Relaxed structures: amorphous SiO2/HfO2 with an oxide layer of 75% Sc and 25% W

Each slab has the added oxide between SiO2 below and HfO2 above. Learned potentials melted, quenched and relaxed it. DFT then relaxed only its middle, for up to 12 steps.

A slab (Hf24O111Sc6Si24W2), relaxed in r2SCAN:
167
Lattice="10.5 0 0 0 10.5 0 0 0 29" pbc="T T F"
O 4.05 3.231 5.267
O 6.595 4.036 5.34
O 1.349 4.02 5.519
O 7.47 6.649 5.53
O 6.12 1.372 5.677
O 3.249 5.728 5.75
O 5.039 7.69 5.685
Si 5.555 2.891 5.852
O 9.084 4.483 5.938
O 6.96 9.418 5.887
Si 2.902 4.169 6
Si 7.578 5.099 6.104
Si 6.583 7.89 6.166
O 8.576 0.774 6.358
Si 0.034 3.964 6.504
Si 3.808 7.034 6.514
Si 7.029 0.372 6.613
O 2.605 8.134 6.624
O 0.008 2.388 6.892
O 0.534 10.145 6.856
Si 9.966 0.881 7.168
O 5.448 2.96 7.458
Si 1.488 8.949 7.51
O 2.979 3.756 7.591
O 6.995 5.216 7.639
O 0.316 5.029 7.695
O 6.71 7.757 7.791
O 4.504 6.445 7.888
O 0.514 7.755 8.065
O 6.599 0.377 8.237
Si 4.164 3.02 8.415
Si 6.077 6.374 8.358
O 2.411 9.719 8.595
O 9.461 0.794 8.698
Si 0.559 6.25 8.706
O 3.743 1.508 8.823
Si 3.43 0.042 9.501
O 4.783 9.629 9.545
O 1.914 6.152 9.584
O 9.623 6.26 9.552
O 4.502 3.86 9.716
Si 6.216 10.365 9.699
O 6.663 6.225 9.86
Si 9.578 1.66 10.129
O 0.002 2.961 10.285
O 7.456 9.528 10.296
O 8.041 2.205 10.388
Si 8.247 6.136 10.408
O 5.806 1.099 10.73
O 2.79 0.01 11
Si 2.383 6.257 11.148
Si 4.468 4.078 11.289
O 8.386 4.783 11.256
O 9.952 0.692 11.382
Si 6.819 2.148 11.399
O 3.871 5.578 11.438
O 8.216 7.298 11.533
O 2.836 7.794 11.542
O 5.997 3.59 11.736
Si 7.571 8.771 11.747
Sc 10.314 4.175 11.908
O 1.252 5.541 11.999
O 3.481 3.093 12.114
Si 2.434 9.33 12.078
O 6.1 8.831 12.338
O 0.851 9.257 12.333
O 8.66 9.429 12.729
Si 10.073 10.221 12.673
O 7.333 1.696 12.873
Sc 7.249 4.943 13.032
Sc 4.768 7.669 13.066
O 0.787 2.83 13.208
O 5.846 6.124 13.257
O 3.392 9.424 13.361
W 2.497 2.856 13.686
O 9.228 4.616 13.65
O 10.275 0.231 14.177
O 3.144 1.349 14.371
Si 7.107 2.082 14.433
O 6.882 3.661 14.584
O 2.807 4.176 14.726
O 5.07 8.379 14.979
Sc 4.273 10.321 15.065
O 6.01 1.165 15.18
O 8.463 1.993 15.395
Hf 9.053 4.11 15.528
O 3.188 6.54 15.843
Sc 9.357 0.168 15.907
O 0.088 5.328 16.006
O 7.884 5.683 15.994
O 8.279 8.971 16.047
Sc 9.184 7.234 16.125
O 1.397 2.294 16.171
Si 4.151 7.783 16.191
O 3.185 9.131 16.415
O 4.107 2.067 17.088
Hf 1.738 5.81 17.099
Hf 6.28 1.823 17.34
O 0.338 7.615 17.291
O 5.294 7.554 17.38
O 5.435 10.415 17.414
O 0.083 10.408 17.469
W 2.335 2.268 17.633
O 5.932 3.833 17.65
O 8.686 3.813 17.659
O 7.956 0.494 17.755
O 2.781 4.139 17.821
Hf 7.005 9.099 17.942
Hf 7.279 5.326 18.008
O 8.217 7.248 17.966
Hf 1.741 9.104 18.068
O 2.559 0.456 18.214
O 2.675 7.259 18.214
O 0.77 2.459 18.767
O 0.456 5.539 18.889
Hf 9.571 0.27 19.209
Hf 4.426 0.284 19.276
O 5.798 1.827 19.256
Hf 9.869 3.771 19.323
Hf 4.5 3.919 19.264
O 5.789 5.71 19.308
Hf 4.41 7.286 19.325
Hf 9.863 7.251 19.268
O 5.717 9.021 19.498
O 0.418 8.986 19.595
O 8.397 9.153 19.606
O 3.331 2.228 19.736
O 8.52 5.468 19.737
O 3.193 9.097 19.744
O 8.79 2.063 19.805
O 3.388 5.508 19.869
O 4.452 0.319 21.41
O 9.7 0.32 21.403
O 4.449 3.815 21.411
O 9.699 3.817 21.406
O 4.447 7.314 21.404
O 9.696 7.315 21.399
O 1.922 0.319 21.604
O 7.169 0.315 21.601
O 1.919 3.816 21.605
O 7.168 3.814 21.603
O 1.916 7.317 21.594
O 7.167 7.316 21.593
Hf 3.036 2.068 21.895
Hf 8.285 2.065 21.888
Hf 3.033 5.568 21.888
Hf 8.283 5.566 21.882
Hf 3.033 9.066 21.886
Hf 8.283 9.065 21.88
Hf 0.446 0.315 22.991
Hf 5.697 0.313 22.995
Hf 0.444 3.816 22.994
Hf 5.697 3.814 22.996
Hf 0.444 7.316 22.986
Hf 5.696 7.313 22.988
O 1.59 2.067 23.418
O 4.399 2.069 23.374
O 6.841 2.063 23.415
O 9.647 2.068 23.366
O 1.588 5.569 23.412
O 4.397 5.569 23.366
O 6.841 5.567 23.41
O 9.646 5.571 23.361
O 1.591 9.063 23.411
O 4.399 9.064 23.361
O 6.842 9.062 23.411
O 9.648 9.067 23.356

A slab (Hf24O111Sc6Si24W2), relaxed in r2SCAN:
167
Lattice="10.5 0 0 0 10.5 0 0 0 29" pbc="T T F"
O 5.556 5.339 5.176
O 2.915 6.08 5.203
O 3.831 10.454 5.215
O 4.749 7.971 5.297
O 6.627 9.704 5.319
O 1.243 9.675 5.45
O 7.293 3.114 5.728
Si 4.431 6.442 5.681
O 9.223 9.119 5.718
O 1.045 4.351 5.837
O 0.517 7.113 5.835
Si 5.069 9.499 5.755
Si 2.395 0.167 6.013
O 1.891 1.73 6.068
O 9.864 2.401 6.139
Si 1.555 5.878 6.092
Si 6.113 4.17 6.174
Si 0.204 8.68 6.227
Si 7.862 9.688 6.396
Si 0.844 2.901 6.573
O 4.822 3.277 6.647
Si 8.362 2.306 6.705
O 8.015 0.734 6.885
O 4.457 6.346 7.295
O 5.171 9.845 7.354
O 6.718 4.893 7.513
O 2.683 10.059 7.5
O 7.599 8.615 7.611
O 1.917 5.953 7.673
O 0.293 8.938 7.834
Si 4.509 2.993 8.226
O 8.348 3.036 8.176
O 0.941 3.118 8.186
Si 4.021 10.445 8.336
O 3.85 1.557 8.425
Si 3.371 5.82 8.358
Si 7.117 3.914 8.757
O 3.652 4.265 8.776
O 5.883 2.927 9.07
Si 7.454 8.605 9.223
Si 0.05 8.681 9.441
O 3.422 6.928 9.511
O 6.922 7.174 9.739
O 8.96 8.715 9.787
O 6.337 9.675 9.756
O 3.528 10.112 9.83
Si 1.321 3.088 9.851
O 0.716 7.304 10.034
O 7.457 4.699 10.118
O 0.588 9.97 10.242
O 2.766 2.398 10.36
O 1.206 4.644 10.424
O 0.311 2.052 10.651
Si 6.733 5.984 10.777
Si 3.364 0.924 10.875
O 5.14 5.798 11.017
Si 3.99 6.958 11.008
Si 1.084 6.14 11.149
Si 5.607 9.738 11.25
Si 0.665 0.613 11.379
O 4.891 0.746 11.417
O 4.644 8.365 11.452
O 2.202 0.53 11.925
O 2.65 6.452 11.873
O 6.849 9.59 12.233
O 7.336 6.212 12.28
O 0.024 6.271 12.341
O 10.259 0.342 12.682
O 7.553 4.123 13.715
O 5.112 5.409 13.748
Si 6.702 5.518 13.663
Sc 9.252 6.969 13.704
O 4.687 10.05 13.682
O 8.901 8.946 13.929
Sc 7.033 10.197 14.029
O 6.767 1.685 14.108
Si 9.94 10.209 14.152
O 2.846 8.033 14.27
O 2.036 4.541 14.417
Hf 3.275 6.029 14.397
O 7.42 6.489 14.747
O 8.91 0.813 14.829
W 8.133 2.702 14.779
O 9.873 3.313 15.038
W 4.279 9.012 15.01
O 0.597 9.689 15.104
O 10.304 6.535 15.328
O 6.148 9.024 15.452
O 4.552 7.039 15.768
Hf 0.734 4.699 15.908
Sc 0.974 8.068 16.17
O 3.532 10.099 16.156
O 2.2 6.282 16.276
O 7.55 3.11 16.363
Sc 6.468 7.212 16.441
O 1.73 3.952 17.467
O 6.895 5.648 17.611
O 9.729 4.703 17.764
O 7.621 8.256 17.843
O 10.178 8.275 17.808
O 2.291 8.424 17.766
O 4.358 4.762 17.946
O 7.564 1.094 17.959
O 2.271 1.216 17.973
O 10.025 1.166 17.959
O 4.748 1.33 18.011
Hf 3.523 6.643 17.952
O 4.903 8.25 17.952
Hf 8.799 2.832 18.163
Hf 3.362 2.943 18.347
Hf 3.49 10.106 18.301
Sc 8.707 6.487 18.403
Hf 8.738 9.981 18.362
O 2.002 6.374 19.237
O 7.232 3.215 19.332
Hf 6.139 1.31 19.433
Sc 0.788 4.655 19.426
Hf 5.984 4.908 19.36
Hf 0.908 1.233 19.479
Hf 0.935 8.169 19.46
Hf 6.203 8.23 19.541
O 2.036 9.948 19.747
O 2.048 2.99 19.829
O 4.708 6.562 19.844
O 7.313 9.963 19.779
O 9.966 2.945 19.853
O 4.781 3.054 19.907
O 7.303 6.516 19.883
O 10.056 6.547 19.909
O 10.012 9.935 19.909
O 4.791 10.03 19.895
O 0.649 1.258 21.572
O 5.899 1.258 21.57
O 0.65 4.758 21.574
O 5.9 4.76 21.572
O 0.653 8.253 21.577
O 5.901 8.256 21.573
O 3.373 1.266 21.766
O 8.622 1.257 21.764
O 3.371 4.769 21.768
O 8.623 4.761 21.768
O 3.373 8.264 21.767
O 8.624 8.258 21.767
Hf 4.487 3.017 22.054
Hf 9.738 3.009 22.055
Hf 4.49 6.515 22.056
Hf 9.742 6.51 22.059
Hf 4.488 10.014 22.054
Hf 9.738 10.009 22.055
Hf 1.902 1.264 23.156
Hf 7.15 1.257 23.155
Hf 1.902 4.765 23.16
Hf 7.153 4.759 23.157
Hf 1.905 8.262 23.161
Hf 7.154 8.258 23.157
O 0.606 3.015 23.53
O 5.856 3.013 23.528
O 0.611 6.509 23.535
O 5.861 6.51 23.53
O 0.607 10.014 23.53
O 5.855 10.012 23.529
O 3.049 3.016 23.58
O 8.297 3.006 23.578
O 3.054 6.517 23.587
O 8.302 6.51 23.585
O 3.048 10.016 23.579
O 8.298 10.008 23.579

A slab (Hf24O111Sc6Si24W2), relaxed in r2SCAN:
167
Lattice="10.5 0 0 0 10.5 0 0 0 29" pbc="T T F"
O 7.792 6.409 5.233
O 9.318 0.576 5.347
O 5.131 6.697 5.341
O 4.4 3.028 5.423
O 6.5 4.325 5.386
O 0.735 9.336 5.371
O 9.634 3.344 5.517
O 1.735 3.892 5.609
O 2.828 7.731 5.63
O 7.236 1.981 5.672
O 10.344 5.91 5.724
Si 6.416 5.857 5.808
Si 8.843 1.992 6.007
Si 5.953 2.95 5.988
O 9.013 8.357 5.987
Si 0.259 4.372 6.128
Si 9.833 9.723 6.083
Si 9.035 6.769 6.189
Si 2.049 9.017 6.228
Si 3.193 3.701 6.337
O 2.794 10.474 6.336
Si 3.943 6.858 6.444
O 3.531 5.275 6.818
O 6.294 5.914 7.437
O 3.059 2.506 7.459
O 9.304 1.963 7.576
O 5.747 2.725 7.577
Si 2.815 0.906 7.688
O 4.352 7.884 7.68
O 1.593 8.544 7.711
O 9.842 10.011 7.683
O 0.318 4.396 7.755
O 8.743 6.346 7.761
Si 10.226 0.905 8.41
O 1.346 0.961 8.379
Si 7.461 5.685 8.539
O 3.918 0.04 8.574
O 7.516 4.09 8.856
O 1.761 6.145 8.929
Si 4.252 8.984 8.881
Si 6.463 2.826 8.998
Si 0.803 4.844 9.237
Si 1.715 7.747 9.158
O 6.972 1.27 9.311
O 5.626 9.281 9.676
O 7.258 6.685 9.798
O 9.763 0.86 9.935
O 3.147 8.263 9.855
O 1.185 3.444 10.034
O 5.362 3.188 10.097
O 0.539 8.132 10.166
Si 6.369 0.106 10.302
O 10.373 5.29 10.543
O 7.77 9.571 10.624
Si 7.531 7.72 11.025
Si 9.09 0.069 11.142
O 5.503 0.923 11.402
Si 0.371 3.935 11.434
Si 5.369 2.606 11.631
O 3.147 5.703 11.713
O 8.976 7.46 11.655
Si 10.472 8.122 11.711
O 8.203 1.035 12.006
O 9.494 3.26 11.978
O 6.284 7.756 11.957
O 10.137 9.715 11.956
Sc 4.318 7.365 12.088
O 6.789 3.143 12.241
O 4.09 3.181 12.36
O 1.449 3.926 12.615
Si 8.225 2.517 12.692
O 0.941 7.681 12.863
O 3.675 8.829 13.088
W 3.136 4.734 13.259
O 4.419 6.176 13.696
Sc 2.113 8.78 14.103
O 8.256 2.25 14.237
O 1.526 0.208 14.511
O 2.03 5.485 14.485
O 4.111 3.879 14.749
O 6.171 5.381 15.537
Sc 4.809 7.033 15.548
O 9.769 7.536 15.717
O 10.29 2.313 15.805
Si 5.309 4.023 15.8
O 2.804 7.917 15.833
Sc 8.286 1.251 15.902
O 9.675 4.989 15.941
W 1.096 1.021 16.03
Sc 0.806 6.161 15.964
O 6.467 7.919 15.999
O 9.784 10.417 15.979
O 6.285 2.77 16.125
Sc 8.026 6.236 16.1
O 2.573 2.026 16.201
O 4.612 4.315 17.338
Hf 9.701 8.844 17.251
O 1.389 10.078 17.291
Hf 9.856 3.668 17.449
O 1.281 4.684 17.465
O 7.82 9.931 17.473
O 7.892 4.677 17.669
O 4.545 7.058 17.699
O 4.581 9.598 17.737
O 8.285 2.089 17.785
O 0.963 7.372 17.797
O 8.216 7.327 17.866
Hf 2.857 8.428 17.939
O 0.9 2.101 18.019
Hf 6.333 8.509 18.014
O 4.609 1.974 18.144
Hf 2.829 3.076 18.092
Hf 6.405 3.126 18.203
O 9.888 9.816 19.098
Hf 8.163 0.552 19.332
O 9.893 4.619 19.252
Hf 4.581 5.771 19.309
Hf 1.046 5.903 19.305
Hf 4.542 0.402 19.364
Hf 0.989 0.586 19.395
O 2.907 4.614 19.425
Hf 8.16 5.885 19.369
O 6.224 4.62 19.549
O 2.727 9.844 19.453
O 6.366 9.89 19.56
O 2.846 7.157 19.688
O 6.331 7.157 19.695
O 2.751 1.869 19.791
O 6.53 1.882 19.795
O 9.791 1.709 19.935
O 9.851 7.012 19.891
O 1.088 0.691 21.468
O 4.585 0.692 21.468
O 8.086 0.693 21.47
O 1.088 5.943 21.46
O 4.588 5.944 21.46
O 8.089 5.944 21.462
O 1.088 3.218 21.658
O 4.585 3.218 21.655
O 8.087 3.22 21.658
O 1.087 8.47 21.658
O 4.593 8.471 21.657
O 8.091 8.473 21.654
Hf 6.335 2.104 21.948
Hf 9.836 2.103 21.949
Hf 2.84 7.355 21.941
Hf 6.341 7.355 21.941
Hf 9.838 7.355 21.944
Hf 2.836 2.101 21.95
Hf 1.089 4.691 23.046
Hf 4.587 4.691 23.044
Hf 8.088 4.692 23.046
Hf 1.088 9.938 23.052
Hf 4.59 9.939 23.051
Hf 8.09 9.939 23.052
O 2.836 0.732 23.426
O 6.333 0.736 23.424
O 9.84 0.734 23.424
O 2.837 5.984 23.413
O 6.338 5.987 23.415
O 9.841 5.985 23.418
O 2.838 3.542 23.475
O 6.336 3.546 23.47
O 9.837 3.544 23.473
O 2.841 8.789 23.471
O 6.343 8.792 23.473
O 9.836 8.79 23.476

A slab (Hf24O111Sc6Si24W2), relaxed in r2SCAN:
167
Lattice="10.5 0 0 0 10.5 0 0 0 29" pbc="T T F"
O 3.676 7.601 5.095
O 3.082 10.198 5.229
O 5.307 5.463 5.31
O 2.122 2.226 5.392
O 2.661 4.949 5.386
O 0.123 4.007 5.587
O 5.762 9.239 5.602
Si 3.829 6.07 5.692
O 0.396 0.261 5.82
O 7.866 4.524 5.844
O 7.292 7.121 5.835
Si 4.127 9.036 5.774
O 8.884 2.026 5.945
Si 1.704 3.715 5.948
O 8.358 9.813 5.899
Si 1.979 0.696 5.968
Si 6.698 5.622 6.191
Si 9.169 3.607 6.269
Si 7.172 8.71 6.268
Si 9.377 0.523 6.397
O 3.804 6.419 7.275
O 4.008 9.13 7.391
O 2.336 0.606 7.562
O 1.901 3.538 7.551
O 6.119 5.39 7.743
O 9.402 3.874 7.854
O 7.287 8.563 7.902
O 9.405 0.626 8.024
O 8.967 6.445 8.138
Si 3.455 10.267 8.386
Si 4.685 5.792 8.466
Si 9.754 5.168 8.759
O 0.86 5.498 8.811
Si 8.414 7.812 8.812
O 4.608 0.813 8.909
Si 2.031 4.337 8.943
O 9.753 8.723 8.921
O 3.603 4.739 9.091
Si 9.673 10.27 9.35
O 5.112 6.702 9.729
O 2.935 9.444 9.675
O 0.46 0.151 10.229
O 1.67 3.445 10.244
O 6.45 1.802 10.348
O 9.19 4.965 10.26
O 7.828 7.684 10.3
O 8.351 10.495 10.263
Si 4.919 1.309 10.431
O 9.038 2.459 10.718
Si 7.868 1.382 10.921
O 4.151 2.61 11.006
Si 3.398 9.378 11.231
Si 4.88 6.663 11.335
O 4.567 0.02 11.387
Si 9.188 3.906 11.484
O 3.915 7.911 11.665
Si 0.816 0.151 11.815
Si 1.455 3.19 11.836
O 4.41 5.206 11.809
Si 7.757 7.612 11.898
O 2.073 9.678 12.111
O 1.279 1.635 12.19
O 6.28 6.858 12.172
Si 4.235 3.645 12.288
O 0.111 3.966 12.264
O 7.684 1.083 12.514
O 8.001 3.94 12.556
O 8.71 6.597 12.637
O 7.696 9.015 12.693
O 10.032 10.225 12.693
O 2.667 3.666 12.819
Si 8.502 10.309 13.211
O 5.355 3.22 13.318
Sc 7.378 5.454 13.562
Sc 6.549 1.899 14.36
O 4.749 7.643 14.614
O 8.297 0.293 14.713
O 5.393 0.491 14.718
O 6.014 5.176 15.134
O 8.364 6.035 15.261
O 0.463 5.253 15.436
O 3.226 5.358 15.368
W 4.718 6.237 15.668
Sc 5.373 9.389 15.723
O 0.513 0.136 15.792
Sc 1.895 3.806 15.775
Sc 9.434 1.159 16.149
O 7.396 2.5 16.117
O 3.218 2.425 16.26
O 0.262 2.747 16.309
W 9.727 6.103 16.336
O 10.452 7.742 16.317
O 6.948 8.332 16.31
Sc 2.238 0.453 16.421
O 3.507 9.336 16.448
O 4.781 6.767 17.424
O 9.437 4.727 17.762
O 5.343 1.599 17.932
O 1.966 4.291 17.935
Hf 6.961 2.799 18.042
O 5.359 4.172 18.018
O 8.976 9.708 18.038
O 8.968 1.935 18.103
O 1.88 7.104 18.092
O 8.937 7.064 18.061
O 1.861 1.718 18.172
Hf 7.322 8.401 18.188
O 5.436 9.344 18.189
O 1.772 9.651 18.153
Hf 3.686 2.844 18.261
Hf 3.503 8.362 18.276
Hf 0.224 2.991 18.376
Hf 0.183 8.287 18.388
O 6.953 6.749 19.438
Hf 5.414 0.316 19.601
Hf 5.351 5.528 19.552
Hf 8.883 5.639 19.593
Hf 1.948 5.656 19.558
Hf 1.861 0.42 19.726
Hf 8.893 0.465 19.655
O 7.102 1.501 19.694
O 3.745 6.745 19.742
O 3.693 1.481 19.821
O 0.147 6.783 19.831
O 0.135 1.557 19.935
O 7.296 4.224 19.86
O 3.614 4.198 20.004
O 0.146 4.269 20.025
O 3.589 9.464 20.033
O 0.122 9.502 20.09
O 7.228 9.511 20.058
O 1.908 0.111 21.713
O 5.408 0.113 21.708
O 8.899 0.113 21.71
O 1.91 5.362 21.718
O 5.412 5.365 21.719
O 8.901 5.363 21.721
O 1.912 2.833 21.906
O 5.409 2.836 21.912
O 8.908 2.837 21.909
O 1.911 8.083 21.909
O 5.414 8.083 21.912
O 8.91 8.083 21.909
Hf 0.161 3.95 22.198
Hf 3.661 3.95 22.2
Hf 7.159 3.953 22.203
Hf 0.16 9.198 22.195
Hf 3.663 9.197 22.193
Hf 7.16 9.199 22.193
Hf 1.91 1.361 23.296
Hf 5.409 1.359 23.296
Hf 8.907 1.362 23.295
Hf 1.911 6.613 23.301
Hf 5.412 6.612 23.306
Hf 8.91 6.613 23.305
O 0.153 0.066 23.666
O 3.662 0.063 23.666
O 7.155 0.066 23.667
O 0.161 2.506 23.718
O 3.658 2.505 23.725
O 7.158 2.508 23.726
O 0.162 5.316 23.673
O 3.661 5.315 23.675
O 7.158 5.316 23.683
O 0.161 7.759 23.724
O 3.661 7.758 23.723
O 7.163 7.761 23.728

A slab (Hf24O111Sc6Si24W2), relaxed in r2SCAN:
167
Lattice="10.5 0 0 0 10.5 0 0 0 29" pbc="T T F"
O 2.317 4.683 5.159
O 10.159 4.002 5.322
O 4.77 3.497 5.353
O 4.715 6.122 5.43
O 7.372 3.883 5.712
Si 3.841 4.795 5.752
O 1.594 2.268 5.933
Si 1.159 3.825 5.948
O 6.919 7.622 5.964
O 6.469 1.469 6.185
Si 6.066 3.047 6.236
O 2.811 0.039 6.306
Si 8.874 3.632 6.273
O 8.157 9.908 6.306
Si 5.41 7.195 6.44
O 4.389 8.449 6.508
O 8.982 2.022 6.567
O 9.612 7.793 6.72
Si 8.081 8.376 6.848
Si 7.846 0.887 6.862
Si 2.26 1.358 7.082
Si 3.17 9.232 7.199
O 3.602 4.779 7.351
O 1.856 8.238 7.365
O 1.033 4.197 7.535
O 8.996 4.578 7.596
O 5.712 3.369 7.808
Si 0.318 7.854 7.841
O 3.384 2.216 7.894
O 5.585 6.609 7.955
O 1.217 0.791 8.185
Si 4.162 3.597 8.293
O 7.768 0.681 8.448
Si 10.361 4.846 8.449
O 7.567 8.204 8.407
O 0.245 6.421 8.615
O 3.718 9.927 8.575
O 10.392 9.069 8.817
Si 6.684 6.967 9.12
Si 0.351 0.034 9.257
O 5.475 1.18 9.549
O 7.414 5.555 9.472
Si 7.071 1.325 9.776
Si 4.303 0.124 9.883
O 3.971 3.942 9.86
O 10.325 4.223 9.916
O 7.409 2.888 9.992
O 10.453 0.731 10.555
O 3.077 0.845 10.631
Si 7.299 4.389 10.617
O 6.094 7.399 10.556
O 7.603 0.362 10.924
O 4.875 9.54 10.872
Si 4.423 3.969 11.441
Si 10.034 4.889 11.405
O 10.322 6.46 11.356
O 5.922 4.559 11.455
O 8.457 4.605 11.691
Si 5.57 8.401 11.738
O 4.445 2.477 12.086
Si 3.3 1.322 12.19
O 1.645 9.205 12.171
O 9.444 9.3 12.25
Si 8.025 10.083 12.273
Sc 0.485 0.308 12.527
O 3.535 4.818 12.504
O 6.832 9.024 12.545
O 1.858 1.91 12.611
O 0.354 4.178 12.552
Sc 0.227 7.775 12.664
O 4.492 7.777 12.784
O 3.8 0.162 13.173
O 8.386 0.758 13.327
Sc 1.901 3.869 13.591
O 1.736 7.244 13.94
Hf 2.906 9.049 13.917
Sc 4.344 6.096 14.113
O 1.123 10.097 14.376
O 9.727 7.154 14.605
O 7.008 7.374 14.724
O 2.307 2.62 15.142
O 2.843 5.187 15.081
O 6.318 0.243 15.2
Hf 7.961 1.404 15.173
O 7.484 3.286 15.153
O 3.925 7.581 15.362
O 9.985 1.412 15.509
O 0.395 4.566 15.47
O 5.378 4.846 15.516
Hf 1.138 6.374 15.696
W 8.336 7.306 15.794
O 3.787 10.027 15.884
O 8.792 9.296 16.04
Si 6.804 4.372 16.092
Hf 0.266 10.104 16.134
Si 5.079 0.473 16.185
Sc 3.654 3.599 16.192
Sc 0.764 2.794 16.304
O 7.871 5.567 16.388
O 1.589 8.588 16.433
O 4.768 2.009 16.454
O 10.078 6.885 17.067
Hf 3.479 8.335 17.102
O 7.918 1.198 17.224
O 1.299 0.778 17.397
O 7.271 7.936 17.465
O 2.175 3.563 17.608
O 6.531 3.775 17.656
O 5.609 10.295 17.682
O 2.183 6.666 17.817
Hf 7.927 9.92 17.845
O 9.827 9.869 18.427
O 4.649 7.222 18.576
O 3.15 9.588 18.873
Hf 0.017 6.889 18.986
O 8.799 3.387 19.123
Hf 6.735 7.102 19.229
Hf 1.186 10.447 19.176
O 8.66 6.73 19.34
W 7.122 3.42 19.359
Hf 4.772 0.07 19.468
O 3.734 1.707 19.525
Hf 2.472 3.195 19.499
Hf 3.063 6.446 19.603
O 3.78 4.72 19.683
O 6.385 1.779 19.846
O 6.468 5.108 19.916
O 1.092 5.368 19.886
O 0.929 8.471 19.914
O 6.248 8.936 19.922
O 0.975 1.772 19.965
O 2.265 3.457 21.581
O 7.516 3.454 21.584
O 2.261 6.964 21.579
O 7.513 6.953 21.583
O 7.519 10.448 21.585
O 2.267 10.455 21.577
O 4.992 3.455 21.778
O 10.24 3.457 21.773
O 4.988 6.955 21.775
O 10.237 6.957 21.772
O 4.993 10.455 21.777
O 10.242 10.456 21.772
Hf 0.858 1.706 22.062
Hf 6.108 1.704 22.07
Hf 0.854 5.208 22.063
Hf 6.105 5.207 22.069
Hf 0.857 8.707 22.061
Hf 6.106 8.705 22.068
Hf 3.521 3.454 23.165
Hf 8.773 3.454 23.166
Hf 3.517 6.956 23.163
Hf 8.77 6.955 23.165
Hf 3.52 10.454 23.162
Hf 8.775 10.452 23.164
O 2.229 1.707 23.534
O 7.481 1.707 23.54
O 2.225 5.21 23.534
O 7.479 5.207 23.539
O 2.228 8.711 23.535
O 7.479 8.704 23.541
O 4.669 1.704 23.591
O 9.921 1.704 23.585
O 4.666 5.205 23.591
O 9.919 5.206 23.588
O 4.668 8.703 23.59
O 9.921 8.705 23.588
